Relaxed point defects in HgW7N28Si14 (P-6)

Each is one defect in a periodic cell, named by the atoms that it adds and removes. Nearby atoms may have rearranged, and its site needn't be the most stable one. Unless it was free, the lattice is the bulk crystal's, which may come from another functional.

One Si vacancy (Hg3N84Si41W21, charge -4), loosely relaxed in r2SCAN+rVV10:
149
Lattice="0 0 13.0496 11.4785 6.6271 0 0 13.2543 0" pbc="T T T"
W 0.002 0.022 0.01
W 2.153 1.88 0.01
W 4.366 3.769 0.005
W 1.63 4.711 0.013
W 6.558 5.673 -0.001
W 3.824 6.618 0.003
W 1.091 7.559 -0.001
W 8.757 7.569 0.013
W 6.011 8.509 0.004
W 10.95 9.43 0.009
W 3.273 9.459 0.004
W 0.542 10.411 0.006
W 8.202 10.402 0.005
W 5.458 11.352 -0.001
W 2.722 12.303 0.013
W 10.385 12.289 0.002
W 4.907 14.195 0.002
W 9.295 17.981 0.002
N 0.545 1.567 1.18
N 4.925 5.356 1.247
N 6.549 10.095 1.249
N 8.741 11.987 1.245
N 6.017 12.932 1.241
N 10.922 13.882 1.243
N 8.195 14.823 1.238
N 5.468 15.768 1.247
N 10.379 16.712 1.248
N 7.647 17.654 1.243
N 2.726 3.458 1.269
N 2.183 6.298 1.255
N 9.838 6.304 1.269
N 7.107 7.249 1.257
N 4.369 8.197 1.256
N 1.632 9.133 1.25
N 9.295 9.142 1.27
N 3.821 11.036 1.258
N 11.475 11.028 1.269
N 1.086 11.989 1.27
N 3.27 13.876 1.268
Si 2.658 3.44 3.048
Si 0.044 4.35 3.049
Si 4.923 5.358 2.985
Si 2.175 6.273 3.003
Si 9.863 6.373 3.05
Si 7.131 7.257 3.007
Si 4.369 8.196 2.995
Si 1.635 9.136 2.99
Si 6.548 10.089 2.989
Si 3.8 11.054 3.009
Si 8.764 11.959 2.983
Si 6.012 12.925 2.977
Si 3.201 13.862 3.049
Si 10.93 13.882 2.98
Si 8.195 14.823 2.972
Si 5.431 15.762 2.986
Si 10.389 16.745 2.988
Si 7.644 17.66 2.982
Si 9.341 9.09 3.051
Si 1.107 12.054 3.05
N 6.007 4.081 3.472
N 3.315 5.059 3.471
N 0.528 6.03 3.476
N 8.166 5.95 3.476
N 5.472 6.939 3.477
N 2.73 7.868 3.477
N 7.611 8.85 3.48
N 4.905 9.777 3.484
N 2.18 10.675 3.48
N 9.833 10.727 3.484
N 7.113 11.67 3.465
N 4.415 12.605 3.476
N 9.283 13.563 3.461
N 6.56 14.51 3.46
N 3.829 15.45 3.484
N 11.465 15.46 3.473
N 8.741 16.392 3.468
N 10.922 18.288 3.484
N 1.153 3.327 3.666
N 10.196 7.845 3.664
N 1.758 13.417 3.664
Hg 0.55 1.591 5.921
Hg 3.796 6.544 6.469
Hg 7.64 13.227 6.469
N 1.094 3.156 9.555
N 6.008 4.093 9.556
N 3.277 5.039 9.569
N 0.545 5.988 9.559
N 8.194 5.987 9.559
N 5.465 6.934 9.568
N 2.729 7.88 9.568
N 10.371 7.879 9.554
N 7.647 8.828 9.561
N 4.915 9.773 9.56
N 2.182 10.718 9.561
N 9.835 10.721 9.561
N 7.102 11.665 9.564
N 4.37 12.611 9.559
N 1.643 13.551 9.555
N 9.291 13.56 9.56
N 6.554 14.508 9.56
N 3.822 15.453 9.562
N 11.475 15.454 9.557
N 8.742 16.401 9.553
N 10.928 18.294 9.563
Si 0.543 1.568 10.028
Si 2.725 3.458 10.076
Si -0.001 4.404 10.072
Si 4.915 5.355 10.071
Si 2.182 6.299 10.073
Si 9.837 6.307 10.073
Si 7.106 7.251 10.074
Si 4.369 8.196 10.071
Si 1.636 9.144 10.072
Si 9.292 9.141 10.073
Si 6.556 10.087 10.071
Si 3.82 11.037 10.071
Si 1.089 11.987 10.075
Si 8.745 11.979 10.068
Si 6.006 12.928 10.067
Si 3.271 13.875 10.073
Si 10.932 13.874 10.067
Si 8.195 14.823 10.061
Si 5.457 15.77 10.068
Si 10.383 16.72 10.067
Si 7.649 17.665 10.065
N 0.544 1.567 11.749
N 2.729 3.461 11.796
N 4.915 5.355 11.793
N 2.185 6.297 11.795
N 9.835 6.304 11.794
N 7.108 7.252 11.796
N 4.369 8.197 11.794
N 1.636 9.143 11.793
N 9.29 9.143 11.794
N 6.555 10.087 11.793
N 3.819 11.036 11.793
N 11.476 11.032 11.793
N 1.089 11.984 11.796
N 8.743 11.98 11.788
N 6.005 12.929 11.787
N 3.273 13.874 11.794
N 10.931 13.874 11.787
N 8.196 14.823 11.781
N 5.461 15.77 11.788
N 10.384 16.717 11.788
N 7.65 17.666 11.786
W 7.649 13.243 13.039
W 9.836 15.139 13.041
W 7.102 16.086 13.04

One Si vacancy (Hg3N84Si41W21, charge -1, atomic moments summing to 0.9 μB), loosely relaxed in r2SCAN+rVV10:
149
Lattice="0 0 13.0496 11.4785 6.6271 0 0 13.2543 0" pbc="T T T"
W 0.002 0.009 0.04
W 2.165 1.878 0.041
W 4.366 3.776 0.016
W 1.638 4.725 0.026
W 6.559 5.67 0.004
W 3.825 6.617 0.009
W 1.088 7.562 0.004
W 8.74 7.565 0.027
W 6.01 8.51 0.01
W 10.943 9.442 0.041
W 3.275 9.457 0.01
W 0.545 10.407 0.017
W 8.197 10.399 0.016
W 5.46 11.352 0.004
W 2.731 12.293 0.027
W 10.389 12.297 0.013
W 4.913 14.186 0.013
W 9.286 17.982 0.013
N 0.544 1.568 1.206
N 6.026 12.928 1.244
N 10.921 13.891 1.245
N 8.196 14.823 1.246
N 7.64 17.648 1.247
N 2.728 3.468 1.286
N 0.005 4.416 1.286
N 4.931 5.359 1.251
N 2.186 6.307 1.261
N 9.825 6.305 1.285
N 7.097 7.248 1.263
N 4.369 8.196 1.26
N 1.633 9.128 1.252
N 9.283 9.139 1.286
N 6.544 10.098 1.251
N 3.826 11.03 1.263
N 1.096 11.979 1.286
N 8.747 11.984 1.255
N 3.279 13.864 1.285
N 5.463 15.764 1.256
N 10.376 16.719 1.258
Si 2.744 3.502 3.044
Si 0.019 4.456 3.045
Si 4.942 5.371 2.987
Si 2.187 6.3 3.006
Si 9.782 6.297 3.043
Si 7.102 7.254 3.009
Si 4.369 8.196 3
Si 1.637 9.113 2.989
Si 9.244 9.134 3.045
Si 6.528 10.1 2.989
Si 3.818 11.031 3.011
Si 1.119 11.947 3.045
Si 8.76 11.974 2.993
Si 6.043 12.92 2.979
Si 3.306 13.831 3.043
Si 10.92 13.911 2.981
Si 8.195 14.823 2.982
Si 5.446 15.758 2.995
Si 10.378 16.735 2.997
Si 7.623 17.636 2.984
N 5.995 4.075 3.479
N 3.336 5.09 3.472
N 8.126 5.932 3.476
N 0.531 6.073 3.476
N 5.466 6.943 3.486
N 2.736 7.871 3.484
N 7.573 8.852 3.48
N 4.904 9.771 3.492
N 2.196 10.641 3.48
N 9.839 10.726 3.498
N 7.123 11.663 3.471
N 4.451 12.58 3.476
N 9.286 13.567 3.468
N 6.562 14.506 3.468
N 3.825 15.446 3.497
N 11.466 15.473 3.479
N 8.737 16.393 3.476
N 10.92 18.295 3.496
N 1.226 3.534 3.733
N 9.978 7.804 3.73
N 1.904 13.248 3.731
Hg 0.542 1.567 3.965
Hg 3.791 6.567 6.512
Hg 7.641 13.231 6.51
N 1.09 3.147 9.583
N 6.008 4.092 9.574
N 3.275 5.035 9.591
N 0.543 5.983 9.581
N 8.199 5.988 9.581
N 5.465 6.933 9.585
N 2.727 7.88 9.585
N 10.38 7.88 9.583
N 7.652 8.828 9.583
N 4.915 9.774 9.577
N 2.18 10.722 9.583
N 9.838 10.717 9.586
N 7.103 11.666 9.583
N 4.366 12.615 9.581
N 1.637 13.558 9.584
N 9.29 13.558 9.577
N 6.552 14.509 9.577
N 3.817 15.452 9.586
N 11.474 15.454 9.575
N 8.743 16.401 9.569
N 10.929 18.298 9.586
Si 0.543 1.568 10.076
Si 2.726 3.459 10.093
Si 4.916 5.354 10.076
Si 2.182 6.3 10.079
Si 9.837 6.305 10.09
Si 7.106 7.25 10.078
Si 4.369 8.196 10.074
Si 1.634 9.144 10.076
Si 9.291 9.141 10.09
Si 6.556 10.088 10.075
Si 3.82 11.037 10.076
Si 11.477 11.033 10.089
Si 1.089 11.985 10.091
Si 8.745 11.98 10.075
Si 6.007 12.93 10.071
Si 3.273 13.876 10.089
Si 10.929 13.875 10.071
Si 8.195 14.823 10.064
Si 5.458 15.77 10.074
Si 10.382 16.719 10.073
Si 7.649 17.663 10.069
N 0.544 1.568 11.802
N 2.724 3.459 11.825
N 0.002 4.403 11.823
N 4.916 5.353 11.806
N 2.184 6.298 11.809
N 9.837 6.309 11.823
N 7.106 7.251 11.809
N 4.37 8.196 11.805
N 1.635 9.145 11.806
N 9.293 9.139 11.824
N 6.557 10.088 11.806
N 3.819 11.036 11.807
N 1.09 11.987 11.824
N 8.75 11.976 11.806
N 6.008 12.929 11.801
N 3.27 13.873 11.823
N 10.929 13.875 11.801
N 8.196 14.823 11.793
N 5.454 15.768 11.805
N 10.383 16.725 11.804
N 7.65 17.662 11.799
W 7.656 13.242 13.048
W 9.834 15.145 13.048
W 7.099 16.081 13.048

One Si vacancy (Hg3N84Si41W21, charge -3, atomic moments summing to 0.5 μB), loosely relaxed in r2SCAN+rVV10:
149
Lattice="0 0 13.0496 11.4785 6.6271 0 0 13.2543 0" pbc="T T T"
W 0.005 0.022 0.019
W 2.152 1.878 0.02
W 4.366 3.773 0.01
W 1.63 4.714 0.016
W 6.557 5.672 0.003
W 3.824 6.617 0.007
W 1.089 7.561 0.003
W 8.753 7.569 0.017
W 6.012 8.509 0.008
W 10.951 9.431 0.019
W 3.272 9.46 0.008
W 0.544 10.41 0.011
W 8.199 10.4 0.01
W 5.46 11.353 0.004
W 2.723 12.303 0.017
W 10.387 12.293 0.008
W 4.909 14.192 0.008
W 9.292 17.98 0.008
N 0.544 1.567 1.193
N 6.018 12.931 1.247
N 10.923 13.883 1.249
N 8.195 14.823 1.246
N 7.645 17.655 1.25
N 2.723 3.458 1.274
N -0.001 4.402 1.275
N 4.924 5.357 1.253
N 2.183 6.3 1.258
N 9.837 6.307 1.274
N 7.105 7.248 1.26
N 4.37 8.197 1.259
N 1.633 9.133 1.255
N 9.295 9.14 1.276
N 6.548 10.094 1.254
N 3.823 11.035 1.261
N 1.089 11.99 1.276
N 8.744 11.984 1.252
N 3.269 13.875 1.275
N 5.464 15.767 1.254
N 10.38 16.715 1.255
Si 2.678 3.448 3.038
Si 0.033 4.369 3.039
Si 4.923 5.359 2.988
Si 2.178 6.282 3.003
Si 9.851 6.353 3.039
Si 7.122 7.255 3.006
Si 4.369 8.196 2.997
Si 1.636 9.135 2.992
Si 9.324 9.104 3.04
Si 6.548 10.09 2.991
Si 3.807 11.047 3.008
Si 1.105 12.031 3.04
Si 8.76 11.964 2.989
Si 6.015 12.924 2.982
Si 3.224 13.862 3.039
Si 10.929 13.884 2.984
Si 8.195 14.823 2.979
Si 5.438 15.762 2.991
Si 10.387 16.739 2.993
Si 7.641 17.657 2.986
N 6.004 4.082 3.479
N 3.31 5.057 3.473
N 0.53 6.026 3.477
N 8.168 5.954 3.477
N 5.47 6.938 3.481
N 2.73 7.87 3.481
N 7.615 8.846 3.481
N 4.907 9.775 3.488
N 2.181 10.68 3.481
N 9.835 10.724 3.494
N 7.113 11.668 3.472
N 4.411 12.604 3.478
N 9.285 13.562 3.469
N 6.559 14.508 3.468
N 3.826 15.45 3.493
N 11.467 15.461 3.479
N 8.74 16.394 3.477
N 10.924 18.292 3.493
N 1.154 3.33 3.661
N 10.191 7.844 3.659
N 1.762 13.413 3.66
Hg 0.543 1.569 5.141
Hg 3.8 6.55 6.489
Hg 7.642 13.232 6.492
N 1.092 3.152 9.557
N 6.008 4.093 9.565
N 3.276 5.038 9.576
N 0.544 5.987 9.566
N 8.195 5.987 9.567
N 5.464 6.934 9.575
N 2.728 7.88 9.575
N 10.375 7.879 9.557
N 7.648 8.827 9.568
N 4.915 9.773 9.567
N 2.182 10.72 9.568
N 9.836 10.72 9.568
N 7.102 11.665 9.572
N 4.369 12.613 9.566
N 1.64 13.555 9.558
N 9.29 13.56 9.569
N 6.553 14.508 9.569
N 3.821 15.453 9.57
N 11.475 15.454 9.565
N 8.742 16.401 9.562
N 10.928 18.295 9.57
Si 0.543 1.568 10.047
Si 2.726 3.459 10.083
Si 4.915 5.355 10.075
Si 2.182 6.3 10.077
Si 9.837 6.306 10.08
Si 7.106 7.25 10.077
Si 4.369 8.196 10.075
Si 1.636 9.145 10.075
Si 9.291 9.141 10.08
Si 6.556 10.087 10.075
Si 3.82 11.037 10.075
Si 11.477 11.033 10.079
Si 1.089 11.986 10.081
Si 8.744 11.979 10.074
Si 6.006 12.928 10.072
Si 3.272 13.875 10.08
Si 10.931 13.875 10.071
Si 8.195 14.823 10.067
Si 5.458 15.77 10.074
Si 10.383 16.719 10.072
Si 7.649 17.665 10.069
N 0.544 1.568 11.763
N 2.726 3.46 11.805
N 4.915 5.355 11.799
N 2.184 6.298 11.802
N 9.837 6.305 11.803
N 7.108 7.251 11.801
N 4.369 8.197 11.8
N 1.635 9.143 11.799
N 9.292 9.141 11.802
N 6.555 10.087 11.799
N 3.82 11.036 11.8
N 11.477 11.031 11.801
N 1.089 11.986 11.804
N 8.745 11.979 11.797
N 6.007 12.929 11.795
N 3.271 13.875 11.802
N 10.93 13.875 11.795
N 8.195 14.823 11.79
N 5.459 15.77 11.797
N 10.384 16.719 11.796
N 7.65 17.665 11.793
W 7.651 13.242 13.046
W 9.835 15.141 13.047
W 7.101 16.085 13.047

One N vacancy (Hg3N83Si42W21, charge -1), loosely relaxed in r2SCAN+rVV10:
149
Lattice="0 0 13.0496 11.4785 6.6271 0 0 13.2543 0" pbc="T T T"
W 1.656 4.711 0.025
W 6.567 5.684 0
W 3.832 6.623 0.009
W 1.098 7.557 0.009
W 6.015 8.524 0.002
W 3.28 9.464 0
W 10.939 9.463 0.007
W 8.2 10.414 0.003
W 5.463 11.364 0
W 10.393 12.296 0.011
W 7.65 13.256 0.001
N 9.848 6.312 1.244
N 1.086 11.971 1.238
N 6.001 12.951 1.25
N 3.268 13.877 1.231
N 5.478 15.795 1.233
N 10.387 16.714 1.244
N 7.673 17.681 1.246
N 0.555 1.569 1.252
N 2.783 3.416 1.261
N 0.011 4.404 1.272
N 4.931 5.363 1.258
N 2.196 6.294 1.27
N 7.111 7.265 1.254
N 4.374 8.212 1.256
N 1.639 9.14 1.252
N 9.291 9.154 1.255
N 6.555 10.107 1.255
N 3.82 11.052 1.253
N 8.742 11.992 1.256
N 10.932 13.875 1.26
N 8.194 14.835 1.252
Si 0.557 1.591 3.004
Si 2.961 3.214 3.022
Si 0.042 4.392 3.02
Si 7.7 4.467 2.984
Si 4.916 5.372 3.01
Si 2.202 6.253 3.014
Si 9.852 6.334 2.98
Si 7.104 7.285 2.992
Si 4.363 8.225 2.993
Si 1.637 9.126 2.988
Si 9.286 9.173 2.992
Si 6.537 10.136 2.992
Si 3.796 11.093 2.993
Si 1.046 11.941 2.972
Si 8.728 12.007 2.993
Si 5.947 13.011 2.99
Si 10.924 13.871 2.997
Si 3.104 13.975 2.984
Si 8.149 14.858 2.99
Si 5.402 15.972 2.986
Si 10.372 16.703 2.978
N 1.143 3.14 3.504
N 6.109 4.221 3.511
N 3.292 4.994 3.499
N 0.544 5.99 3.497
N 8.225 6.045 3.479
N 5.464 6.976 3.477
N 2.731 7.87 3.478
N 10.377 7.913 3.471
N 7.638 8.872 3.482
N 4.896 9.819 3.483
N 2.165 10.71 3.476
N 9.836 10.747 3.485
N 7.068 11.726 3.47
N 4.302 12.699 3.473
N 1.515 13.484 3.496
N 9.265 13.59 3.476
N 6.487 14.595 3.467
N 11.472 15.451 3.48
N 8.743 16.417 3.479
N 10.892 18.276 3.465
Hg 3.834 6.629 6.507
Hg 11.423 6.624 6.501
Hg 7.61 13.3 6.504
N 1.097 3.152 9.564
N 6.016 4.102 9.557
N 3.285 5.044 9.574
N 0.554 5.99 9.573
N 8.202 5.996 9.557
N 5.472 6.942 9.57
N 2.737 7.881 9.578
N 10.387 7.889 9.566
N 0.003 8.828 9.564
N 7.657 8.836 9.564
N 4.924 9.777 9.563
N 2.188 10.721 9.56
N 9.846 10.729 9.571
N 7.112 11.672 9.571
N 4.378 12.616 9.554
N 1.642 13.565 9.562
N 9.299 13.565 9.572
N 6.563 14.513 9.563
N 3.83 15.459 9.554
N 8.747 16.406 9.557
N 10.932 18.297 9.565
Si 0.549 1.574 10.06
Si 2.738 3.466 10.063
Si 0.008 4.413 10.073
Si 4.925 5.364 10.064
Si 2.192 6.304 10.076
Si 9.841 6.309 10.057
Si 7.112 7.258 10.062
Si 4.378 8.201 10.067
Si 1.642 9.144 10.064
Si 9.296 9.151 10.066
Si 6.562 10.095 10.064
Si 3.829 11.04 10.057
Si 1.095 11.985 10.056
Si 8.752 11.988 10.069
Si 6.016 12.935 10.059
Si 3.284 13.88 10.052
Si 10.939 13.878 10.068
Si 8.203 14.829 10.06
Si 5.47 15.778 10.053
Si 10.387 16.718 10.057
Si 7.656 17.671 10.055
N 0.545 1.576 11.789
N 2.741 3.465 11.792
N 0.014 4.411 11.806
N 7.66 4.422 11.786
N 4.927 5.372 11.794
N 2.193 6.294 11.809
N 9.842 6.313 11.787
N 7.11 7.263 11.793
N 4.376 8.203 11.798
N 1.643 9.136 11.794
N 9.296 9.154 11.796
N 6.56 10.1 11.795
N 3.828 11.04 11.788
N 1.092 11.981 11.785
N 8.751 11.99 11.8
N 6.013 12.938 11.79
N 3.285 13.876 11.779
N 10.939 13.871 11.8
N 8.203 14.828 11.791
N 5.476 15.778 11.781
N 10.387 16.713 11.787
W 2.195 1.882 13.035
W 4.386 3.782 13.037
W 8.75 7.576 13.048
W 0.548 10.399 13.04
W 2.732 12.3 13.039
W 0.003 13.25 13.043
W 4.92 14.204 13.042
W 9.842 15.137 13.048
W 7.112 16.097 13.041
W 9.301 17.986 13.039

One N vacancy (Hg3N83Si42W21, charge -3), loosely relaxed in r2SCAN+rVV10:
149
Lattice="0 0 13.0496 11.4785 6.6271 0 0 13.2543 0" pbc="T T T"
W 4.378 3.795 0.001
W 1.64 4.734 0.021
W 6.559 5.682 0.004
W 3.825 6.628 0.008
W 1.092 7.573 0.005
W 8.738 7.575 0.018
W 6.01 8.518 0.006
W 3.283 9.467 0.006
W 8.186 10.414 0.003
W 5.464 11.355 0.005
W 2.737 12.303 0.015
W 10.384 12.316 0
W 4.928 14.194 0
W 9.281 17.982 -0.001
W 2.197 1.897 0.095
W 10.922 9.481 0.096
W 11.471 19.864 0.095
N 8.198 14.832 1.249
N 2.787 3.513 1.262
N 4.925 5.37 1.261
N 2.188 6.32 1.267
N 9.785 6.264 1.257
N 7.096 7.256 1.268
N 4.372 8.205 1.264
N 1.642 9.145 1.261
N 9.227 9.177 1.262
N 6.55 10.096 1.263
N 3.832 11.038 1.27
N 11.461 11.114 1.263
N 1.105 11.921 1.257
N 8.739 11.999 1.252
N 6.02 12.934 1.255
N 3.345 13.864 1.26
N 10.929 13.893 1.257
N 5.475 15.78 1.251
N 10.379 16.714 1.25
N 7.645 17.665 1.257
Si 0.548 1.579 2.117
Si 2.693 3.449 2.989
Si 0.016 4.379 2.991
Si 7.654 4.424 2.991
Si 4.91 5.36 2.994
Si 2.18 6.301 3.002
Si 9.86 6.342 2.983
Si 7.116 7.258 3.004
Si 4.372 8.205 2.997
Si 9.327 9.129 2.989
Si 1.639 9.161 2.996
Si 6.565 10.089 2.998
Si 3.819 11.052 3.006
Si 1.094 12.03 2.983
Si 8.752 11.98 2.983
Si 6.001 12.935 2.988
Si 3.238 13.89 2.987
Si 10.938 13.878 2.991
Si 8.197 14.831 2.979
Si 5.451 15.777 2.984
Si 10.388 16.734 2.983
N 1.081 3.127 3.373
N 10.416 7.892 3.362
N 1.616 13.592 3.362
N 6.011 4.099 3.488
N 3.28 5.05 3.499
N 0.544 6 3.504
N 8.196 5.99 3.501
N 5.464 6.94 3.492
N 2.731 7.891 3.492
N 7.65 8.834 3.506
N 4.92 9.78 3.5
N 2.185 10.726 3.504
N 9.834 10.732 3.484
N 7.105 11.675 3.482
N 4.376 12.622 3.503
N 9.289 13.569 3.476
N 6.558 14.516 3.476
N 3.829 15.463 3.482
N 11.475 15.463 3.487
N 8.744 16.405 3.483
N 10.929 18.297 3.472
Hg 0.077 0.211 6.329
Hg 3.825 6.614 6.515
Hg 7.653 13.248 6.507
N 3.821 2.208 9.58
N 1.088 3.145 9.612
N 6.009 4.103 9.557
N 3.277 5.045 9.574
N 0.547 5.993 9.564
N 8.2 5.998 9.563
N 5.467 6.944 9.568
N 2.731 7.888 9.568
N 10.393 7.893 9.619
N 0 8.836 9.558
N 7.654 8.836 9.564
N 4.916 9.782 9.56
N 2.184 10.732 9.564
N 9.84 10.728 9.578
N 7.104 11.674 9.565
N 4.369 12.624 9.564
N 1.633 13.577 9.619
N 9.293 13.569 9.565
N 6.556 14.516 9.566
N 8.743 16.41 9.557
N 10.931 18.305 9.585
Si 2.727 3.467 10.106
Si 0.001 4.413 10.102
Si 7.651 4.421 10.063
Si 4.916 5.365 10.069
Si 2.184 6.307 10.076
Si 9.84 6.315 10.101
Si 7.11 7.26 10.073
Si 4.372 8.205 10.07
Si 1.639 9.155 10.068
Si 9.294 9.151 10.104
Si 6.558 10.094 10.067
Si 3.822 11.047 10.071
Si 1.092 11.996 10.102
Si 8.747 11.988 10.07
Si 6.008 12.936 10.067
Si 3.274 13.886 10.105
Si 10.935 13.884 10.065
Si 8.198 14.832 10.065
Si 5.459 15.78 10.07
Si 10.385 16.728 10.068
Si 0.545 1.577 10.174
N 2.731 3.491 11.818
N 0.014 4.434 11.815
N 7.644 4.417 11.788
N 4.921 5.372 11.794
N 2.187 6.312 11.801
N 9.815 6.316 11.815
N 7.103 7.259 11.799
N 4.372 8.204 11.797
N 1.646 9.145 11.793
N 9.273 9.142 11.817
N 6.55 10.094 11.792
N 3.827 11.041 11.798
N 1.112 11.98 11.816
N 8.743 11.992 11.792
N 6.015 12.932 11.791
N 3.286 13.866 11.818
N 10.935 13.889 11.79
N 8.198 14.831 11.79
N 5.467 15.78 11.792
N 10.382 16.721 11.791
N 0.544 1.577 11.901
W 0.548 10.4 13.048
W 7.653 13.251 13.047
W 9.84 15.145 13.045
W 7.104 16.095 13.046

One N vacancy (Hg3N83Si42W21, charge -2, atomic moments summing to 0.8 μB), loosely relaxed in r2SCAN+rVV10:
149
Lattice="0 0 13.0496 11.4785 6.6271 0 0 13.2543 0" pbc="T T T"
W 1.635 4.727 0.013
W 6.558 5.68 0.005
W 3.823 6.628 0.006
W 1.095 7.573 0.005
W 8.738 7.582 0.015
W 6.01 8.517 0.007
W 3.278 9.464 0.007
W 0.545 10.411 0.004
W 8.181 10.414 0.002
W 5.461 11.358 0.006
W 2.743 12.306 0.015
W 7.653 13.255 -0.001
W 4.931 14.193 0.001
W 9.839 15.147 0
W 7.106 16.095 -0.001
W 9.291 17.986 0.002
W 0.001 0 0.073
W 2.204 1.867 0.072
W 10.901 9.462 0.071
N 2.778 3.493 1.25
N 4.921 5.366 1.258
N 2.185 6.311 1.262
N 9.809 6.279 1.258
N 7.099 7.255 1.267
N 4.37 8.203 1.263
N 1.639 9.148 1.261
N 9.226 9.173 1.261
N 6.547 10.096 1.263
N 3.828 11.037 1.269
N 11.455 11.094 1.251
N 1.097 11.948 1.26
N 8.739 11.997 1.252
N 6.019 12.933 1.258
N 3.343 13.86 1.261
N 10.931 13.889 1.256
N 8.199 14.833 1.252
N 5.474 15.78 1.252
N 10.381 16.717 1.256
N 7.65 17.669 1.258
Si 0.557 1.617 2.295
Si 2.71 3.448 2.974
Si 0.002 4.388 2.976
Si 7.655 4.421 2.993
Si 4.911 5.356 2.992
Si 2.179 6.299 2.996
Si 9.856 6.331 2.99
Si 7.113 7.255 3.002
Si 4.37 8.201 2.996
Si 9.319 9.13 2.986
Si 1.637 9.156 2.996
Si 6.564 10.086 2.998
Si 3.821 11.047 3.005
Si 1.093 12.019 2.992
Si 8.747 11.98 2.984
Si 6 12.933 2.991
Si 3.244 13.885 2.987
Si 10.935 13.875 2.99
Si 8.197 14.828 2.983
Si 5.456 15.775 2.985
Si 10.386 16.727 2.989
N 1.077 3.112 3.339
N 10.435 7.891 3.354
N 1.602 13.602 3.358
N 6.012 4.098 3.487
N 3.274 5.04 3.49
N 0.543 5.988 3.497
N 8.2 5.991 3.498
N 5.463 6.936 3.488
N 2.728 7.886 3.487
N 7.654 8.829 3.505
N 4.919 9.776 3.498
N 2.183 10.728 3.501
N 9.833 10.727 3.481
N 7.102 11.672 3.482
N 4.369 12.62 3.504
N 9.29 13.565 3.477
N 6.557 14.513 3.477
N 3.827 15.459 3.48
N 11.475 15.457 3.488
N 8.743 16.404 3.485
N 10.929 18.294 3.48
Hg 0.1 0.282 6.373
Hg 3.823 6.613 6.522
Hg 7.653 13.248 6.516
N 3.824 2.21 9.578
N 1.09 3.148 9.604
N 6.012 4.105 9.562
N 3.277 5.046 9.576
N 0.546 5.994 9.566
N 8.202 5.999 9.569
N 5.467 6.945 9.572
N 2.73 7.889 9.573
N 10.392 7.895 9.612
N 0 8.838 9.562
N 7.653 8.837 9.567
N 4.915 9.783 9.563
N 2.182 10.734 9.57
N 9.839 10.729 9.576
N 7.104 11.674 9.568
N 4.37 12.624 9.567
N 1.635 13.579 9.612
N 9.293 13.571 9.568
N 6.558 14.517 9.568
N 8.745 16.411 9.563
N 10.932 18.307 9.582
Si 2.728 3.468 10.098
Si 0.001 4.415 10.094
Si 7.653 4.422 10.065
Si 4.917 5.365 10.068
Si 2.183 6.308 10.074
Si 9.842 6.317 10.093
Si 7.109 7.26 10.072
Si 4.371 8.206 10.069
Si 1.638 9.155 10.069
Si 9.293 9.153 10.091
Si 6.556 10.096 10.066
Si 3.822 11.047 10.07
Si 1.092 11.998 10.092
Si 8.746 11.99 10.068
Si 6.01 12.937 10.066
Si 3.277 13.887 10.091
Si 10.935 13.885 10.065
Si 8.199 14.834 10.066
Si 5.462 15.781 10.068
Si 10.386 16.729 10.067
Si 0.546 1.581 10.152
N 2.728 3.482 11.815
N 0.01 4.427 11.812
N 7.651 4.42 11.794
N 4.92 5.37 11.796
N 2.185 6.308 11.802
N 9.833 6.318 11.814
N 7.103 7.258 11.801
N 4.371 8.204 11.798
N 9.271 9.146 11.812
N 1.641 9.151 11.797
N 6.546 10.095 11.794
N 3.825 11.04 11.799
N 1.101 11.993 11.814
N 8.741 11.993 11.793
N 6.016 12.932 11.793
N 3.29 13.868 11.812
N 10.935 13.89 11.792
N 8.2 14.834 11.793
N 5.469 15.779 11.793
N 10.385 16.724 11.795
N 0.546 1.581 11.883
W 4.378 3.79 13.048
W 10.383 12.314 13.047
